Relaxed structures from a DFT study of the Σ21 (541)[-111] symmetric tilt grain boundary in bcc Mo

They can include metastable forms and reference structures, such as a clean host or a free molecule. Learned potentials proposed many of the starting structures, and made any amorphous part.

One form of the boundary (Mo52), relaxed in r2SCAN:
{"group": "P2_1/c", "cell": {"a": 2.729, "b": 25.644, "c": 12.101, "beta": 103.03}, "sites": [["Mo", "4e", 0.0088, 0.1008, 0.8243], ["Mo", "4e", 0.0735, 0.0697, 0.2483], ["Mo", "4e", 0.0892, 0.2311, 0.3382], ["Mo", "4e", 0.125, 0.6417, 0.1026], ["Mo", "4e", 0.1688, 0.6824, 0.5402], ["Mo", "4e", 0.1888, 0.0263, 0.6804], ["Mo", "4e", 0.2673, 0.5075, 0.6058], ["Mo", "4e", 0.2822, 0.1901, 0.7426], ["Mo", "4e", 0.3305, 0.7246, 0.9504], ["Mo", "4e", 0.3323, 0.1677, 0.1739], ["Mo", "4e", 0.3755, 0.5469, 0.0366], ["Mo", "4e", 0.4392, 0.1201, 0.6053], ["Mo", "4e", 0.4613, 0.5876, 0.4639]]}

One form of the boundary (Mo52), relaxed in r2SCAN:
{"group": "P2_1", "cell": {"a": 2.729, "b": 25.747, "c": 11.789, "beta": 90.0}, "sites": [["Mo", "2a", 0.0416, 0.3471, 0.6158], ["Mo", "2a", 0.0933, 0.6861, 0.493], ["Mo", "2a", 0.1019, 0.5127, 0.5627], ["Mo", "2a", 0.1096, 0.5665, 0.2069], ["Mo", "2a", 0.1151, 0.4531, 0.9163], ["Mo", "2a", 0.1167, 0.6233, 0.8453], ["Mo", "2a", 0.1187, 0.731, 0.1381], ["Mo", "2a", 0.131, 0.3921, 0.2854], ["Mo", "2a", 0.1458, 0.7986, 0.7864], ["Mo", "2a", 0.182, 0.2985, 0.9965], ["Mo", "2a", 0.2167, 0.1397, 0.9379], ["Mo", "2a", 0.2205, 0.9726, 0.8624], ["Mo", "2a", 0.2224, 0.2045, 0.2975], ["Mo", "2a", 0.2266, 0.0305, 0.2253], ["Mo", "2a", 0.2331, 0.8575, 0.167], ["Mo", "2a", 0.2342, 0.0877, 0.5781], ["Mo", "2a", 0.251, 0.9182, 0.5131], ["Mo", "2a", 0.2747, 0.2558, 0.6579], ["Mo", "2a", 0.4258, 0.4373, 0.7035], ["Mo", "2a", 0.4309, 0.7874, 0.5669], ["Mo", "2a", 0.4362, 0.6603, 0.2801], ["Mo", "2a", 0.4388, 0.4918, 0.3491], ["Mo", "2a", 0.4411, 0.6082, 0.6331], ["Mo", "2a", 0.4454, 0.5468, 0.9903], ["Mo", "2a", 0.4618, 0.7138, 0.9155], ["Mo", "2a", 0.4741, 0.3833, 0.0702]]}

The cleaved cell (Mo52), relaxed in r2SCAN:
52
Lattice="2.7287 0 0 0 11.7891 0 0 0 38.6442" pbc="T T F"
Mo 0.178 10.883 7.027
Mo 1.102 8.413 7.439
Mo 2.044 5.932 7.904
Mo 0.196 3.403 8.377
Mo 1.105 0.888 8.723
Mo 2.058 10.126 9.251
Mo 0.224 7.588 9.758
Mo 1.139 5.065 10.24
Mo 2.058 2.56 10.697
Mo 0.235 0.04 11.168
Mo 1.134 9.274 11.703
Mo 2.054 6.733 12.205
Mo 0.223 4.222 12.692
Mo 1.115 1.718 13.126
Mo 2.027 10.971 13.604
Mo 0.249 8.416 14.105
Mo 1.164 5.892 14.681
Mo 2.039 3.399 15.158
Mo 0.18 0.893 15.501
Mo 1.145 10.082 15.985
Mo 2.108 7.633 16.537
Mo 0.246 5.002 17.215
Mo 1.032 2.474 17.597
Mo 1.939 11.704 17.775
Mo 0.367 9.437 18.695
Mo 1.361 6.944 18.836
Mo 2.723 1.006 19.812
Mo 1.723 3.502 19.972
Mo 0.576 5.784 20.843
Mo 2.397 8.35 21.058
Mo 1.61 10.869 21.447
Mo 0.74 1.706 22.11
Mo 2.509 4.162 22.649
Mo 1.546 6.752 23.135
Mo 0.673 9.259 23.496
Mo 2.526 11.756 23.972
Mo 1.612 2.492 24.54
Mo 0.662 5.043 25.036
Mo 2.479 7.576 25.516
Mo 1.584 10.081 25.956
Mo 0.686 0.805 26.442
Mo 2.496 3.344 26.941
Mo 1.597 5.897 27.475
Mo 0.693 8.416 27.948
Mo 2.501 10.922 28.407
Mo 1.585 1.656 28.888
Mo 0.692 4.194 29.393
Mo 2.468 6.743 29.922
Mo 1.558 9.258 30.268
Mo 0.675 11.787 30.741
Mo 2.463 2.479 31.207
Mo 1.54 4.949 31.617
